Relaxed crystal structures

HeZr8C4 (R-3m), relaxed in r2SCAN:
{"group": "R-3m", "cell": {"a": 6.715, "c": 16.345}, "sites": [["He", "3a", 0, 0, 0], ["C", "3b", 0, 0, 0.5], ["C", "9e", 0.5, 0, 0], ["Zr", "6c", 0, 0, 0.2553], ["Zr", "18h", 0.1794, 0.3588, 0.083]]}

Y2Zr3C4 (P-3m1), relaxed in r2SCAN:
{"group": "P-3m1", "cell": {"a": 3.409, "c": 14.454}, "sites": [["Zr", "1a", 0, 0, 0], ["C", "2d", "1/3", "2/3", 0.0941], ["Zr", "2d", "2/3", "1/3", 0.1834], ["C", "2c", 0, 0, 0.2822], ["Y", "2d", "1/3", "2/3", 0.3721]]}

Y3Zr5C7 (Pmmm), relaxed in r2SCAN:
{"group": "Pmmm", "cell": {"a": 3.39, "b": 4.824, "c": 13.833}, "sites": [["Y", "1e", 0, 0.5, 0], ["Y", "2s", 0.5, 0, 0.1427], ["C", "2t", 0.5, 0.5, 0.1332], ["Zr", "2r", 0, 0.5, 0.26], ["C", "2q", 0, 0, 0.2634], ["Zr", "2s", 0.5, 0, 0.3813], ["C", "2t", 0.5, 0.5, 0.3795], ["Zr", "1g", 0, 0.5, 0.5], ["C", "1c", 0, 0, 0.5]]}

HeY3Zr5C7 (Pmmm), relaxed in r2SCAN:
{"group": "Pmmm", "cell": {"a": 3.409, "b": 4.798, "c": 14.044}, "sites": [["He", "1a", 0, 0, 0], ["Y", "1e", 0, 0.5, 0], ["Y", "2s", 0.5, 0, 0.1541], ["C", "2t", 0.5, 0.5, 0.1295], ["Zr", "2r", 0, 0.5, 0.2645], ["C", "2q", 0, 0, 0.266], ["Zr", "2s", 0.5, 0, 0.3846], ["C", "2t", 0.5, 0.5, 0.3796], ["Zr", "1g", 0, 0.5, 0.5], ["C", "1c", 0, 0, 0.5]]}

Y2Zr3C4 (R-3m), relaxed in r2SCAN:
{"group": "R-3m", "cell": {"a": 3.407, "c": 43.433}, "sites": [["Zr", "3a", 0, 0, 0], ["C", "6c", 0, 0, 0.3647], ["Zr", "6c", 0, 0, 0.2722], ["C", "6c", 0, 0, 0.0939], ["Y", "6c", 0, 0, 0.4573]]}

Mg2Zr4C5 (P-3m1), relaxed in r2SCAN:
{"group": "P-3m1", "cell": {"a": 3.395, "c": 14.561}, "sites": [["C", "1a", 0, 0, 0], ["Zr", "2d", "1/3", "2/3", 0.0923], ["C", "2d", "2/3", "1/3", 0.1858], ["Zr", "2c", 0, 0, 0.2775], ["C", "2d", "1/3", "2/3", 0.372], ["Mg", "2d", "2/3", "1/3", 0.4307]]}

La2Zr4C5 (R-3m), relaxed in r2SCAN:
{"group": "R-3m", "cell": {"a": 3.42, "c": 53.865}, "sites": [["C", "3a", 0, 0, 0], ["Zr", "6c", 0, 0, 0.3088], ["C", "6c", 0, 0, 0.3835], ["Zr", "6c", 0, 0, 0.0737], ["C", "6c", 0, 0, 0.2333], ["La", "6c", 0, 0, 0.4604]]}

YZr2C2 (R3m), relaxed in r2SCAN:
{"group": "R3m", "cell": {"a": 3.404, "c": 25.77}, "sites": [["Y", "3a", 0, 0, 0], ["C", "3a", 0, 0, 0.3868], ["Zr", "3a", 0, 0, 0.7712], ["C", "3a", 0, 0, 0.1617], ["Zr", "3a", 0, 0, 0.5387]]}

YZr4AlC4 (R3m), relaxed in r2SCAN:
{"group": "R3m", "cell": {"a": 3.363, "c": 47.508}, "sites": [["Y", "3a", 0, 0, 0], ["C", "3a", 0, 0, 0.3621], ["Zr", "3a", 0, 0, 0.7247], ["C", "3a", 0, 0, 0.0861], ["Zr", "3a", 0, 0, 0.4477], ["C", "3a", 0, 0, 0.8102], ["Zr", "3a", 0, 0, 0.1704], ["C", "3a", 0, 0, 0.535], ["Zr", "3a", 0, 0, 0.8928], ["Al", "3a", 0, 0, 0.2767]]}

Zr2AlC (C2/m), relaxed in r2SCAN:
{"group": "C2/m", "cell": {"a": 5.737, "b": 9.923, "c": 7.596, "beta": 104.53}, "sites": [["Al", "2b", 0, 0.5, 0], ["Al", "4e", 0.25, 0.25, 0], ["Zr", "4i", 0.1041, 0, 0.3163], ["Zr", "8j", 0.1117, 0.3338, 0.3328], ["C", "2d", 0, 0.5, 0.5], ["C", "4h", 0, 0.1622, 0.5]]}
